Relaxed surfaces of Co4Mn2AlSn (R-3m)

Miller indices refer to the conventional cell with roughly a = 4.1 Å, c = 20.1 Å. A slab's termination, or an adsorbate's site, needn't be the most stable one. Unless it was free, the lattice is the bulk crystal's, which may come from another functional.

A (0001) slab (2 Al, 8 Co, 4 Mn and 2 Sn atoms, net moment 21.5 μB), relaxed in r2SCAN with the first 6 atoms held:
16
Lattice="4.1051 0 0 -2.0526 3.5551 0 0 0 26.835" pbc="T T F"
Co 0 2.37 11.299
Mn 0 0 12.127
Co 2.053 1.185 12.96
Sn 0 2.37 13.875
Co 0 0 14.789
Mn 2.053 1.185 15.623
Sn 0 0 7.087
Co 2.053 1.185 8.059
Mn 0 2.37 8.89
Co 0 0 9.701
Al 2.053 1.185 10.508
Co 0 2.37 16.431
Al 0 0 17.184
Co 2.053 1.185 18.245
Mn 0 2.37 18.799
Co 0 0 19.531

A (0001) slab (4 Al, 16 Co, 8 Mn and 4 Sn atoms, net moment 44.9 μB), relaxed in r2SCAN:
32
Lattice="4.1051 0 0 0 7.1103 0 0 0 27.7496" pbc="T T F"
Sn 0 0.031 7.109
Co 2.053 1.381 8.051
Co 0 4.652 8.087
Mn 2.053 5.985 8.848
Mn 0 2.317 9.01
Co 2.053 3.565 9.464
Co 0 7.103 9.706
Al 2.053 1.196 10.519
Al 0 4.727 10.516
Co 0 2.368 11.336
Co 2.053 5.929 11.269
Mn 2.053 3.561 12.081
Mn 0 7.105 12.134
Co 2.053 1.197 12.956
Co 0 4.729 12.962
Sn 2.053 5.926 13.846
Sn 0 2.37 13.903
Co 2.053 3.566 14.787
Co 0 7.098 14.793
Mn 2.053 1.19 15.616
Mn 0 4.734 15.669
Co 2.053 5.928 16.413
Co 0 2.366 16.48
Al 2.053 3.569 17.234
Al 0 7.099 17.231
Co 2.053 1.192 18.044
Co 0 4.73 18.285
Mn 2.053 5.978 18.74
Mn 0 2.31 18.902
Co 2.053 3.644 19.663
Co 0 6.914 19.698
Sn 2.053 1.154 20.64

A (10-11) slab (6 Al, 24 Co, 12 Mn and 6 Sn atoms, net moment 70.5 μB), relaxed in r2SCAN:
48
Lattice="7.1397 0 0 2.3603 7.8636 0 0 0 24.784" pbc="T T F"
Al 2.5 7.832 7.328
Co 8.283 3.946 7.464
Co 5.026 0.635 7.603
Mn 2.341 1.458 8.049
Mn 3.436 5.382 8.053
Co 7.162 2.093 8.428
Co 8.341 6.119 8.431
Sn 4.753 2.935 8.713
Sn 5.894 6.729 8.727
Co 2.319 3.595 9.335
Co 3.556 7.501 9.389
Mn 6.014 0.343 9.831
Mn 7.145 4.282 9.769
Co 3.533 1.09 10.156
Co 4.669 5.021 10.181
Al 1.181 1.78 10.668
Al 2.355 5.73 10.689
Co 5.97 2.495 11.009
Co 7.156 6.422 11.019
Mn 3.52 3.224 11.527
Mn 4.714 7.162 11.542
Co 1.217 3.918 11.934
Co 2.41 7.85 11.961
Sn 4.75 0.717 12.392
Sn 5.93 4.649 12.392
Co 2.311 1.448 12.823
Co 3.504 5.38 12.85
Mn 7.146 2.136 13.242
Mn 8.34 6.074 13.257
Co 4.704 2.876 13.765
Co 5.89 6.803 13.775
Al 2.365 3.568 14.095
Al 3.54 7.518 14.116
Co 5.967 0.345 14.628
Co 7.191 4.277 14.603
Mn 3.486 1.092 14.953
Mn 4.715 5.016 15.015
Co 1.164 1.797 15.395
Co 2.401 5.703 15.449
Sn 5.966 2.569 16.057
Sn 7.107 6.364 16.071
Co 3.52 3.179 16.353
Co 4.699 7.205 16.356
Mn 1.285 3.916 16.731
Mn 2.38 7.84 16.735
Co 4.474 0.8 17.181
Co 3.577 5.352 17.32
Al 2.221 1.466 17.456

A (11-20) slab (5 Al, 20 Co, 10 Mn and 5 Sn atoms, net moment 56.1 μB), relaxed in r2SCAN:
40
Lattice="7.1103 0 0 2.3701 6.7348 0 0 0 22.4902" pbc="T T F"
Sn 4.74 3.367 6.947
Co 4.758 0.796 7.141
Co 7.126 2.464 7.055
Co 2.354 4.271 7.055
Co 4.723 5.939 7.141
Mn 2.371 1.648 7.219
Mn 7.109 5.087 7.219
Al 0 0 7.27
Co 3.592 2.488 9.146
Co 5.888 4.247 9.146
Al 3.555 0 9.206
Co 1.199 0.801 9.219
Mn 5.928 1.635 9.176
Sn 1.185 3.367 9.188
Mn 3.552 5.099 9.176
Co 8.282 5.934 9.219
Al 0 0 11.245
Co 4.748 0.792 11.245
Mn 2.393 1.639 11.245
Co 7.114 2.453 11.245
Sn 4.74 3.367 11.245
Co 2.366 4.282 11.245
Mn 7.088 5.096 11.245
Co 4.732 5.943 11.245
Al 3.555 0 13.285
Co 1.199 0.801 13.272
Mn 5.928 1.635 13.314
Co 3.592 2.488 13.344
Sn 1.185 3.367 13.302
Co 5.888 4.247 13.344
Mn 3.552 5.099 13.314
Co 8.282 5.934 13.272
Al 0 0 15.22
Co 4.758 0.796 15.349
Mn 2.371 1.648 15.271
Mn 7.109 5.087 15.271
Co 4.723 5.939 15.349
Co 7.126 2.464 15.436
Co 2.354 4.271 15.436
Sn 4.74 3.367 15.543

A (01-18) slab (5 Al, 20 Co, 10 Mn and 5 Sn atoms, net moment 55.6 μB), relaxed in r2SCAN:
40
Lattice="4.1051 0 0 0 11.629 0 0 0 22.6342" pbc="T T F"
Sn 2.053 2.97 7.022
Co 0 1.453 7.099
Co 0 10.078 7.141
Co 0 4.491 7.207
Co 0 7.297 7.215
Mn 2.053 11.593 7.22
Mn 2.053 5.878 7.341
Al 2.053 8.691 7.328
Sn 0 0.042 9.248
Co 2.053 1.564 9.248
Mn 0 8.695 9.22
Co 2.053 10.171 9.224
Mn 0 2.975 9.264
Co 2.053 4.377 9.272
Al 0 5.819 9.281
Co 2.053 7.235 9.269
Mn 2.053 0.1 11.346
Co 0 1.532 11.349
Al 2.053 2.934 11.317
Co 0 4.337 11.285
Mn 2.053 5.769 11.288
Co 0 7.238 11.275
Sn 2.053 8.749 11.317
Co 0 10.26 11.359
Al 0 0.05 13.353
Co 2.053 1.492 13.362
Mn 0 2.894 13.37
Co 2.053 4.305 13.386
Sn 0 5.826 13.386
Co 2.053 7.326 13.41
Mn 0 8.802 13.415
Co 2.053 10.262 13.365
Al 2.053 8.807 15.306
Mn 2.053 11.62 15.293
Co 0 1.377 15.427
Mn 2.053 5.905 15.415
Co 0 10.2 15.419
Co 0 4.416 15.535
Co 0 7.42 15.493
Sn 2.053 2.899 15.612

A (01-15) slab (8 Al, 32 Co, 16 Mn and 8 Sn atoms, net moment 88.9 μB), relaxed in r2SCAN:
64
Lattice="4.1051 0 0 0 17.9405 0 0 0 24.9566" pbc="T T F"
Al 0 17.823 7.344
Co 2.053 16.472 7.517
Co 0 7.515 7.663
Mn 2.053 6.176 7.952
Mn 0 15.165 7.969
Co 0 4.844 8.156
Co 2.053 13.8 8.163
Sn 2.053 3.319 8.27
Sn 0 12.269 8.294
Co 0 1.887 8.704
Co 2.053 10.813 8.709
Mn 2.053 0.43 9.121
Mn 0 9.424 9.207
Co 2.053 8.048 9.362
Co 0 16.95 9.54
Al 0 6.615 9.884
Al 2.053 15.567 9.872
Co 2.053 5.214 10.175
Co 0 14.171 10.175
Mn 0 3.856 10.472
Mn 2.053 12.804 10.478
Co 2.053 2.465 10.756
Co 0 11.444 10.802
Sn 0 1 11.143
Sn 2.053 9.958 11.131
Co 2.053 17.441 11.435
Co 0 8.475 11.463
Mn 2.053 7.054 11.775
Mn 0 15.999 11.823
Co 0 5.638 12.129
Co 2.053 14.591 12.135
Al 2.053 4.273 12.466
Al 0 13.245 12.491
Co 0 2.927 12.821
Co 2.053 11.88 12.827
Mn 2.053 1.519 13.133
Mn 0 10.463 13.181
Co 0 0.076 13.522
Co 2.053 9.043 13.493
Sn 0 7.56 13.826
Sn 2.053 16.518 13.814
Co 2.053 6.073 14.154
Co 0 15.052 14.2
Mn 0 4.713 14.479
Mn 2.053 13.662 14.484
Co 2.053 3.347 14.782
Co 0 12.304 14.782
Al 0 1.951 15.085
Al 2.053 10.903 15.072
Co 2.053 0.567 15.417
Co 0 9.469 15.595
Mn 2.053 8.094 15.75
Mn 0 17.088 15.835
Co 0 6.705 16.247
Co 2.053 15.63 16.253
Sn 2.053 5.249 16.662
Sn 0 14.199 16.686
Co 0 3.718 16.794
Co 2.053 12.673 16.801
Mn 2.053 2.353 16.988
Mn 0 11.342 17.005
Co 2.053 10.002 17.294
Co 0 1.046 17.439
Al 2.053 17.635 17.612

A (10-14) slab (4 Al, 16 Co, 8 Mn and 4 Sn atoms, net moment 47 μB), relaxed in r2SCAN with the first 16 atoms held:
32
Lattice="4.1051 0 0 0 8.2357 0 0 0 24.5341" pbc="T T F"
Co 2.053 0.091 10.047
Co 0 2.132 10.06
Co 2.053 4.109 10.118
Co 0 6.149 10.131
Sn 0 0.025 11.543
Mn 2.053 2.137 11.506
Al 0 4.143 11.543
Mn 2.053 6.15 11.58
Co 0 2.137 12.954
Co 2.053 4.178 12.968
Co 0 6.155 13.025
Co 2.053 8.195 13.038
Sn 2.053 2.072 14.45
Mn 0 4.183 14.413
Al 2.053 6.189 14.45
Mn 0 8.196 14.487
Co 0 8.078 6.218
Co 2.053 3.365 6.931
Co 2.053 0.556 7.11
Co 0 2.02 7.119
Sn 2.053 6.223 8.396
Mn 0 4.11 8.61
Mn 0 0.021 8.676
Al 2.053 2.112 8.87
Co 2.053 4.17 15.936
Co 0 6.186 15.92
Co 0 2.061 16.011
Co 2.053 8.209 15.973
Al 0 8.223 17.19
Mn 2.053 6.221 17.317
Mn 2.053 2.019 17.38
Sn 0 4.145 17.509

A (11-23) slab (12 Al, 48 Co, 24 Mn and 12 Sn atoms, net moment 137 μB), relaxed in r2SCAN:
96
Lattice="7.1397 0 0 2.3603 14.0233 0 0 0 26.0604" pbc="T T F"
Sn 4.632 12.272 7.023
Co 3.685 0.356 7.39
Co 4.601 7.04 7.485
Mn 4.861 2.616 7.612
Mn 5.965 9.764 7.691
Co 7.111 11.994 7.874
Co 5.725 4.964 7.99
Al 5.948 0.134 8.245
Al 7.093 7.145 8.217
Co 8.251 9.374 8.32
Co 7.087 2.327 8.397
Mn 1.028 4.612 8.572
Co 2.453 6.708 8.698
Mn 2.314 11.637 8.653
Co 3.529 13.884 8.717
Sn 2.432 2.065 8.918
Sn 3.556 8.991 8.989
Co 3.72 4.389 9.055
Co 4.801 11.185 9.338
Mn 5.986 13.382 9.608
Mn 4.839 6.445 9.78
Co 4.787 1.59 9.853
Co 5.972 8.614 9.862
Al 5.946 3.771 10.135
Al 7.138 10.808 10.099
Co 7.112 5.988 10.348
Co 8.274 12.999 10.361
Mn 8.295 8.211 10.543
Mn 7.101 1.201 10.561
Co 1.15 3.396 10.749
Co 2.338 10.408 10.783
Sn 3.584 12.641 11.047
Sn 2.409 5.598 11.051
Co 2.458 0.827 11.253
Co 3.62 7.841 11.328
Mn 3.631 3 11.547
Mn 4.812 10.014 11.578
Co 6.001 12.204 11.823
Co 4.823 5.197 11.851
Al 4.764 0.397 12.05
Al 5.966 7.43 12.068
Co 5.919 2.598 12.278
Co 7.103 9.612 12.286
Mn 7.113 4.793 12.526
Mn 8.282 11.808 12.548
Co 8.283 7.01 12.769
Co 9.449 14.018 12.769
Sn 1.219 2.187 13.01
Sn 2.38 9.225 13.05
Co 2.456 4.402 13.292
Co 3.65 11.416 13.292
Mn 3.626 6.618 13.534
Mn 4.817 13.626 13.512
Co 3.636 1.799 13.774
Co 4.82 8.813 13.782
Al 4.773 3.982 13.993
Al 5.975 11.014 14.011
Co 5.916 6.215 14.209
Co 7.098 13.231 14.237
Mn 5.926 1.398 14.483
Mn 7.108 8.411 14.514
Co 7.118 3.571 14.733
Co 8.28 10.584 14.808
Sn 1.19 5.814 15.01
Sn 2.376 12.793 15.013
Co 1.261 1.003 15.277
Co 2.449 8.015 15.311
Mn 2.444 3.2 15.518
Mn 3.638 10.211 15.499
Co 3.627 5.423 15.713
Co 4.825 12.436 15.7
Al 4.792 7.64 15.925
Al 3.601 0.604 15.961
Co 4.766 2.797 16.199
Co 5.952 9.821 16.207
Mn 5.9 4.967 16.281
Mn 7.114 12.052 16.452
Co 5.938 0.227 16.722
Co 7.019 7.023 17.005
Sn 7.183 2.42 17.071
Sn 8.307 9.347 17.143
Co 2.431 11.551 17.344
Co 1.147 4.703 17.363
Mn 3.646 13.797 17.408
Mn 2.571 6.799 17.488
Co 2.488 2.038 17.74
Co 3.652 9.084 17.664
Al 3.646 4.266 17.843
Al 4.79 11.278 17.816
Co 5.014 6.447 18.071
Co 5.988 13.44 18.187
Mn 4.774 1.647 18.369
Mn 5.878 8.795 18.449
Co 6.138 4.371 18.575
Co 7.054 11.055 18.671
Sn 8.467 13.162 19.037

A (1 0 -1 10) slab (12 Al, 48 Co, 24 Mn and 12 Sn atoms, net moment 141 μB), relaxed in r2SCAN:
96
Lattice="8.2102 0 0 0 13.6305 0 0 0 24.8195" pbc="T T F"
Sn 2.015 6.582 7.015
Co 6.153 6.731 7.424
Al 0.062 13.614 7.351
Co 2.106 9.04 7.636
Co 4.096 1.962 7.665
Co 8.106 2.329 7.662
Mn 4.114 4.9 8.034
Mn 2.021 11.703 7.992
Mn 6.213 11.867 7.988
Mn 8.181 4.886 8.061
Co 6.108 0.74 8.333
Co 2.185 0.672 8.368
Co 8.159 7.318 8.426
Co 4.13 7.365 8.403
Sn 8.156 9.836 8.742
Sn 4.194 9.931 8.749
Al 2.017 3.065 8.905
Al 6.133 3.111 8.956
Co 4.118 12.506 9.132
Co 2.046 5.517 9.333
Co 6.144 5.573 9.309
Co 0.007 12.331 9.299
Mn 0.016 1.241 9.764
Mn 2.045 7.983 9.835
Mn 6.153 8.03 9.842
Mn 4.112 1.238 9.876
Co 4.082 3.73 10.136
Co 8.201 3.727 10.157
Co 2.053 10.45 10.212
Co 6.176 10.494 10.236
Al 4.087 6.197 10.643
Al 0.008 6.186 10.663
Sn 2.069 12.976 10.651
Sn 6.154 12.998 10.661
Co 2.042 1.868 11.044
Co 6.174 1.871 11.057
Co 4.105 8.649 11.088
Co 8.208 8.644 11.098
Mn 2.045 4.353 11.472
Mn 6.155 4.356 11.476
Mn 0.008 11.076 11.584
Mn 4.103 11.081 11.573
Co 2.055 6.817 11.936
Co 6.153 6.82 11.923
Co 0.004 13.563 12.029
Co 4.103 13.557 12.059
Sn 0.008 2.457 12.41
Sn 4.101 2.457 12.41
Al 2.053 9.273 12.41
Al 6.156 9.273 12.41
Co 0.004 4.982 12.791
Co 4.103 4.988 12.76
Co 2.055 11.728 12.883
Co 6.153 11.725 12.897
Mn 0.008 7.469 13.235
Mn 4.103 7.464 13.247
Mn 2.045 0.562 13.347
Mn 6.155 0.559 13.344
Co 4.105 9.896 13.732
Co 8.208 9.901 13.721
Co 2.042 3.047 13.775
Co 6.174 3.044 13.762
Sn 6.154 5.547 14.158
Sn 2.069 5.569 14.168
Al 4.087 12.348 14.176
Al 0.008 12.36 14.156
Co 2.053 8.095 14.607
Co 6.176 8.051 14.584
Co 4.082 1.184 14.683
Co 8.201 1.188 14.662
Mn 4.112 3.677 14.943
Mn 6.153 10.515 14.977
Mn 2.045 10.562 14.985
Mn 0.016 3.673 15.055
Co 0.007 6.214 15.52
Co 2.046 13.028 15.486
Co 6.144 12.972 15.511
Co 4.118 6.04 15.687
Al 2.017 1.85 15.914
Al 6.133 1.803 15.863
Sn 4.194 8.614 16.071
Sn 8.156 8.71 16.078
Co 4.13 11.18 16.417
Co 8.159 11.227 16.394
Co 2.185 4.243 16.451
Co 6.108 4.175 16.486
Mn 4.114 0.015 16.786
Mn 8.181 0.028 16.758
Mn 6.213 6.678 16.831
Mn 2.021 6.842 16.828
Co 8.106 2.585 17.158
Co 4.096 2.953 17.155
Co 2.106 9.506 17.183
Co 6.153 11.814 17.395
Al 0.062 4.931 17.468
Sn 2.015 11.963 17.804

A (01-12) slab (4 Al, 16 Co, 8 Mn and 4 Sn atoms, net moment 43.5 μB), relaxed in r2SCAN with the first 10 atoms held:
32
Lattice="4.1051 0 0 0 7.1397 0 0 0 27.6534" pbc="T T F"
Co 0 4.74 12.137
Co 2.053 1.285 12.178
Sn 0 0.029 12.992
Al 2.053 3.599 12.992
Co 0 2.459 13.847
Co 2.053 5.913 13.806
Mn 0 4.733 14.648
Mn 2.053 1.285 14.69
Co 0 0.105 15.531
Co 2.053 3.559 15.491
Co 0 4.746 7.25
Mn 0 7.077 8.01
Mn 2.053 3.671 8.068
Co 0 2.501 8.768
Co 2.053 5.894 8.758
Sn 2.053 1.212 9.566
Al 0 4.783 9.701
Co 2.053 3.621 10.513
Co 0 7.118 10.454
Mn 0 2.453 11.334
Mn 2.053 5.925 11.294
Sn 2.053 5.976 16.348
Al 0 2.429 16.362
Co 2.053 1.258 17.16
Co 0 4.745 17.236
Mn 2.053 3.536 17.911
Mn 0 0.106 18.094
Co 2.053 5.947 18.903
Co 0 2.506 18.968
Al 2.053 1.138 19.547
Sn 0 5.032 19.954
Co 2.053 3.492 20.279

A (11-26) slab (6 Al, 24 Co, 12 Mn and 6 Sn atoms, net moment 70.5 μB), relaxed in r2SCAN:
48
Lattice="7.1103 0 0 2.3701 7.8873 0 0 0 25.5964" pbc="T T F"
Co 5.241 7.3 7.211
Mn 0.271 0.115 7.556
Co 4.833 0.494 8.074
Sn 3.635 5.377 8.239
Al 2.451 1.469 8.533
Co 8.283 6.361 8.717
Co 7.19 2.116 8.867
Mn 4.738 2.824 9.274
Mn 5.887 6.885 9.468
Co 2.336 3.614 9.578
Co 3.585 7.582 9.775
Sn 7.088 4.408 10.032
Al 5.977 0.424 10.265
Co 3.59 1.082 10.637
Co 4.702 5.111 10.606
Mn 1.202 1.803 11.038
Mn 2.354 5.841 11.016
Co 5.94 2.548 11.435
Co 7.116 6.543 11.522
Sn 3.523 3.291 11.914
Al 4.733 7.224 11.954
Co 8.254 4.072 12.336
Co 0.023 0.011 12.367
Mn 4.761 0.738 12.801
Mn 5.905 4.763 12.796
Co 3.533 5.49 13.229
Co 2.411 1.429 13.26
Al 8.302 6.164 13.643
Sn 7.143 2.21 13.682
Co 5.92 6.845 14.074
Co 4.726 2.953 14.161
Mn 2.353 3.698 14.558
Mn 3.571 7.547 14.58
Co 5.964 0.39 14.99
Co 7.076 4.419 14.96
Al 4.688 5.077 15.331
Sn 3.577 1.092 15.564
Co 2.341 5.806 15.822
Co 1.22 1.887 16.018
Mn 7.148 6.504 16.128
Mn 5.928 2.677 16.322
Co 3.475 3.385 16.729
Co 4.752 7.027 16.88
Al 8.215 4.032 17.064
Sn 7.031 0.124 17.357
Co 5.832 5.006 17.523
Mn 3.284 5.386 18.04
Co 7.795 6.088 18.385

A (10-17) slab (5 Al, 20 Co, 10 Mn and 5 Sn atoms, net moment 57.9 μB), relaxed in r2SCAN with the first 16 atoms held:
40
Lattice="4.1051 0 0 -2.0526 10.685 0 0 0 25.6579" pbc="T T F"
Mn 0 4.701 10.775
Co 2.053 9.139 10.949
Al 2.053 2.76 11.285
Co 0 7.066 11.622
Mn 0 0.819 11.795
Co 2.053 5.099 12.164
Sn 0 9.483 12.405
Co 0 3.181 12.647
Mn 2.053 7.461 13.016
Co 2.053 1.214 13.189
Al 0 5.52 13.526
Co 2.053 9.826 13.862
Mn 2.053 3.579 14.036
Co 0 7.859 14.405
Sn 0 1.558 14.646
Co 2.053 5.941 14.888
Co 0 0.955 7.148
Sn 0 3.65 7.613
Co 0 10.203 7.642
Co 2.053 8.786 7.989
Mn 2.053 1.896 8.504
Co 0 6.071 8.567
Co 2.053 4.336 9.208
Al 0 0.069 9.265
Mn 0 8.712 9.577
Co 0 2.37 9.895
Sn 2.053 6.751 10.059
Co 2.053 0.434 10.451
Mn 0 10.209 15.233
Co 0 3.976 15.479
Al 2.053 8.289 15.749
Co 2.053 1.961 16.151
Mn 0 6.357 16.262
Co 2.053 10.643 16.624
Sn 2.053 4.376 17.019
Co 0 8.62 17.197
Mn 0 2.291 17.476
Co 2.053 6.865 17.709
Al 2.053 0.252 17.842
Mn 2.053 9.183 18.475

A (12-38) slab (9 Al, 36 Co, 18 Mn and 9 Sn atoms, net moment 102.6 μB), relaxed in r2SCAN with the first 32 atoms held:
72
Lattice="8.2357 0 0 -4.0924 10.0606 0 0 0 24.9329" pbc="T T F"
Mn 4.104 1.669 10.645
Co 4.103 4.182 10.641
Mn 0.091 1.712 10.705
Co 0.085 4.222 10.699
Al 0.051 6.721 10.675
Sn 4.169 6.721 10.675
Co 0.016 9.219 10.652
Co 4.235 9.26 10.709
Co 2.063 2.514 11.838
Mn 2.057 5.024 11.831
Co 2.057 7.537 11.827
Al 2.097 0.016 11.862
Sn 6.215 0.016 11.862
Co 6.281 2.555 11.896
Mn -1.956 5.067 11.892
Co -1.961 7.578 11.885
Co 4.103 0.831 13.014
Al 0.051 3.371 13.048
Sn 4.169 3.371 13.048
Co 0.016 5.869 13.024
Mn 0.011 8.38 13.018
Co 0.085 0.872 13.071
Co 4.235 5.91 13.082
Mn 4.234 8.422 13.078
Mn 2.057 1.674 14.204
Co 2.057 4.187 14.2
Al -1.995 6.726 14.234
Sn 2.123 6.726 14.234
Co -2.03 9.225 14.211
Mn 6.28 1.717 14.264
Co 6.275 4.227 14.258
Co 2.188 9.265 14.268
Mn 2.206 1.374 7.195
Co 1.951 3.88 7.244
Co -1.9 8.635 7.285
Sn 4.09 9.975 8.128
Co 4.447 7.379 8.235
Co 4.1 2.371 8.324
Co 0.242 2.508 8.269
Mn 4.018 4.876 8.264
Mn 0.066 5.057 8.377
Co -0.08 7.509 8.364
Al 0.037 9.978 8.394
Co -2.039 6.082 9.205
Co 6.147 0.894 9.355
Sn 6.246 3.426 9.375
Co 2.067 5.866 9.355
Mn 2.083 8.376 9.433
Co 2.089 0.83 9.538
Al 2.112 3.332 9.578
Mn -1.973 8.466 9.654
Al 0.054 0.056 15.388
Co 0.064 2.562 15.366
Mn 0.038 5.055 15.362
Co 0.013 7.546 15.416
Co 4.231 7.602 15.392
Sn 4.154 0.001 15.481
Co 4.204 2.5 15.515
Mn 4.217 5.054 15.469
Al 6.248 3.38 16.493
Mn -2.052 8.398 16.546
Co 2.022 0.883 16.577
Co 6.288 0.922 16.602
Mn 2.207 8.436 16.59
Co -1.942 5.856 16.662
Co 2.111 5.946 16.695
Sn 2.188 3.439 16.786
Mn 0.033 1.785 17.648
Co -0.114 4.375 17.649
Al 4.195 6.763 17.576
Co 4.209 9.335 17.738
Sn 0.087 6.927 17.898

A (1 0 -1 16) slab (9 Al, 36 Co, 18 Mn and 9 Sn atoms, net moment 103.1 μB), relaxed in r2SCAN with the first 24 atoms held:
72
Lattice="4.1051 0 0 0 20.1213 0 0 0 26.1323" pbc="T T F"
Mn 0 1.712 11.839
Co 0 19.321 11.831
Co 0 4.223 11.853
Al 0 6.721 11.9
Co 0 9.219 11.947
Sn 0 16.782 11.9
Mn 0 11.73 11.96
Co 0 14.242 11.968
Co 2.053 2.55 13.021
Mn 2.053 5.062 13.029
Co 2.053 7.573 13.043
Sn 2.053 0.01 13.09
Al 2.053 10.071 13.09
Co 2.053 12.569 13.137
Mn 2.053 15.08 13.15
Co 2.053 17.592 13.158
Co 0 5.9 14.211
Mn 0 8.412 14.219
Co 0 10.923 14.233
Co 0 0.821 14.348
Sn 0 3.36 14.28
Al 0 13.421 14.28
Co 0 15.92 14.327
Mn 0 18.43 14.34
Sn 0 3.357 7.086
Co 0 0.745 7.222
Mn 0 18.385 7.267
Sn 2.053 6.813 8.299
Co 2.053 19.382 8.267
Mn 2.053 1.704 8.402
Co 2.053 4.229 8.363
Al 2.053 16.96 8.455
Sn 0 9.902 9.404
Al 0 0.029 9.539
Mn 0 15.132 9.475
Co 0 17.644 9.499
Co 0 2.534 9.552
Mn 0 5.001 9.595
Co 0 7.46 9.618
Co 0 12.374 9.635
Sn 2.053 13.463 10.614
Co 2.053 15.978 10.633
Co 2.053 0.891 10.659
Al 2.053 3.386 10.71
Co 2.053 5.875 10.736
Co 2.053 10.936 10.702
Mn 2.053 18.53 10.658
Mn 2.053 8.386 10.762
Mn 2.053 11.767 15.403
Al 2.053 16.803 15.439
Co 2.053 4.173 15.516
Sn 2.053 6.747 15.48
Co 2.053 9.263 15.48
Co 2.053 19.272 15.513
Mn 2.053 1.648 15.574
Co 2.053 14.252 15.686
Mn 0 15.219 16.505
Mn 0 5.006 16.57
Co 0 12.753 16.605
Al 0 20.119 16.582
Co 0 2.518 16.742
Sn 0 10.15 16.741
Co 0 17.595 16.721
Co 0 7.477 17.098
Co 2.053 15.791 17.634
Al 2.053 3.39 17.843
Mn 2.053 18.383 17.755
Co 2.053 5.836 17.919
Co 2.053 0.767 18.015
Co 0 4.748 18.866
Co 0 19.55 18.864
Mn 0 1.965 19.051

A (10-10) slab (9 Al, 36 Co, 18 Mn and 9 Sn atoms, net moment 100.9 μB), relaxed in r2SCAN:
72
Lattice="4.1051 0 0 0 20.2044 0 0 0 23.7603" pbc="T T F"
Sn 0 10.198 6.985
Co 0 2.62 7.101
Mn 0 5.159 7.207
Co 0 12.774 7.175
Mn 0 15.209 7.203
Co 0 17.956 7.213
Co 0 7.648 7.283
Al 0 0.152 7.351
Co 2.053 4.204 8.198
Co 2.053 9.105 8.177
Co 2.053 14.222 8.249
Sn 2.053 16.823 8.195
Mn 2.053 11.819 8.319
Co 2.053 19.374 8.263
Mn 2.053 1.668 8.355
Al 2.053 6.689 8.381
Co 0 10.986 9.436
Sn 0 3.391 9.533
Co 0 5.95 9.529
Mn 0 8.376 9.521
Al 0 13.485 9.519
Co 0 15.97 9.5
Mn 0 18.6 9.546
Co 0 0.829 9.596
Sn 2.053 10.079 10.64
Co 2.053 2.457 10.72
Mn 2.053 5.094 10.691
Co 2.053 7.523 10.715
Co 2.053 12.666 10.659
Mn 2.053 15.103 10.668
Co 2.053 17.737 10.665
Al 2.053 20.193 10.72
Mn 0 11.831 11.826
Mn 0 1.638 11.935
Co 0 4.273 11.888
Al 0 6.735 11.88
Co 0 9.197 11.872
Co 0 14.257 11.853
Sn 0 16.837 11.88
Co 0 19.416 11.908
Co 2.053 5.947 13.045
Co 2.053 11.013 13.04
Al 2.053 13.481 13.04
Co 2.053 0.803 13.101
Sn 2.053 3.391 13.12
Mn 2.053 8.375 13.069
Co 2.053 15.937 13.096
Mn 2.053 18.571 13.092
Mn 0 5.093 14.239
Co 0 7.519 14.232
Sn 0 10.079 14.228
Co 0 12.641 14.165
Mn 0 15.074 14.215
Al 0 20.189 14.242
Co 0 2.484 14.324
Co 0 17.704 14.26
Mn 2.053 1.65 15.441
Al 2.053 6.78 15.38
Mn 2.053 11.802 15.405
Co 2.053 14.3 15.498
Co 2.053 19.452 15.511
Co 2.053 4.364 15.583
Co 2.053 9.265 15.562
Sn 2.053 16.851 15.566
Al 0 13.318 16.409
Co 0 5.822 16.477
Co 0 15.718 16.547
Co 0 0.696 16.585
Mn 0 8.31 16.553
Mn 0 18.464 16.558
Co 0 10.85 16.659
Sn 0 3.272 16.775
